Relaxed point defects in TiAs2O7 (P21/c)

Each is one defect in a periodic cell, named by the atoms that it adds and removes. Nearby atoms may have rearranged, and its site needn't be the most stable one. Unless it was free, the lattice is the bulk crystal's, which may come from another functional.

One O vacancy (As24O83Ti12), relaxed in HSE06:
119
Lattice="-5.3635 0 -8.3686 0 -13.0445 0 -10.2138 0 8.3754" pbc="T T T"
O -5.973 -10.659 -7.308
O -5.313 -3.419 -6.973
As -4.502 -6.642 -6.726
O -7.459 -12.588 -6.152
O -7.954 -9.923 -5.61
Ti -6.402 -11.043 -5.493
O -4.852 -12.153 -5.324
O -8.88 -7.408 -5.277
O -3.698 -7.411 -5.288
O -7.132 -4.292 -5.307
O -5.381 -9.532 -4.846
O -8.814 -1.497 -4.759
As -9.016 -9.044 -4.685
As -3.804 -9.003 -4.703
O -3.564 -1.459 -4.713
O -6.96 -11.528 -3.671
As -6.689 -4.021 -3.719
O -10.354 -3.503 -3.554
O -5.126 -3.499 -3.567
O -8.485 -8.907 -3.122
O -3.3 -8.916 -3.113
O -6.797 -5.636 -3.095
O -10.892 -0.886 -3.059
O -5.692 -0.864 -3.113
O -7.786 -3.12 -2.876
Ti -9.336 -1.969 -2.902
Ti -4.12 -1.929 -2.925
O -2.603 -3.082 -2.755
As -12.011 -12.805 -2.571
As -6.814 -12.794 -2.609
O -8.279 -0.452 -2.27
O -3.092 -0.444 -2.21
O -9.95 -6.971 -1.983
O -4.763 -6.975 -1.98
As -11.419 -6.291 -1.602
As -6.226 -6.296 -1.593
As -1.053 -6.295 -1.578
O -10.465 -9.635 -1.413
O -5.275 -9.637 -1.398
Ti -8.936 -8.493 -1.309
Ti -3.735 -8.51 -1.325
O -11.422 -12.158 -1.078
O -6.241 -12.163 -1.101
O -1.044 -12.15 -1.088
O -12.53 -7.42 -1.133
O -7.355 -7.414 -1.128
O -2.167 -7.416 -1.089
O -9.729 -2.383 -1.09
O -4.676 -2.314 -1.095
O -13.101 -10.04 -0.616
O -7.912 -10.033 -0.65
O -2.722 -10.031 -0.64
As -11.523 -10.522 -0.486
As -6.34 -10.533 -0.492
As -1.138 -10.512 -0.504
O -11.257 -5.051 -0.51
O -6.068 -5.049 -0.504
O -0.895 -5.076 -0.429
O -14.617 -7.961 0.518
O -9.483 -8.005 0.513
O -4.301 -7.98 0.516
As -14.434 -2.531 0.494
As -9.262 -2.542 0.497
As -4.196 -2.399 0.473
O -7.678 -3.045 0.636
O -2.577 -2.899 0.606
O -12.871 -3.031 0.666
O -10.969 -10.667 1.069
O -5.815 -10.692 1.07
O -8.182 -5.671 1.133
O -2.944 -5.652 1.148
O -14.556 -0.904 1.096
O -9.306 -0.894 1.07
O -4.205 -0.784 1.071
O -13.345 -5.694 1.158
Ti -1.613 -4.325 1.185
Ti -11.891 -4.63 1.314
Ti -6.68 -4.557 1.306
O -10.318 -3.407 1.414
O -5.135 -3.351 1.432
As -9.325 -6.779 1.623
As -4.121 -6.75 1.61
O -10.768 -6.075 2.014
O -5.549 -6.01 2.003
O -12.473 -12.59 2.18
O -7.276 -12.612 2.246
As -13.937 -0.215 2.561
As -8.757 -0.245 2.578
As -3.574 -0.189 2.591
O -12.969 -9.949 2.79
O -7.792 -9.944 2.801
Ti -11.432 -11.054 2.879
Ti -6.271 -11.061 2.894
O -9.877 -12.171 3.06
O -4.671 -12.111 3.112
O -8.719 -7.429 3.103
O -12.303 -4.152 3.147
O -7.106 -4.149 3.119
O -10.414 -9.541 3.544
O -5.236 -9.505 3.517
As -8.838 -9.046 3.743
O -8.62 -1.5 3.665
O -11.996 -11.57 4.698
O -6.797 -11.549 4.722
As -11.767 -3.989 4.697
As -6.565 -4.007 4.68
O -10.185 -3.513 4.859
O -8.314 -8.895 5.29
O -11.893 -5.6 5.347
O -6.645 -5.635 5.272
O -10.721 -0.893 5.322
Ti -9.154 -1.974 5.482
O -7.622 -3.119 5.603
As -11.834 -12.804 5.793
O -8.112 -0.457 6.156
O -9.793 -6.935 6.416
O -10.302 -9.624 6.953
Ti -8.762 -8.464 7.179
O -9.615 -2.387 7.307
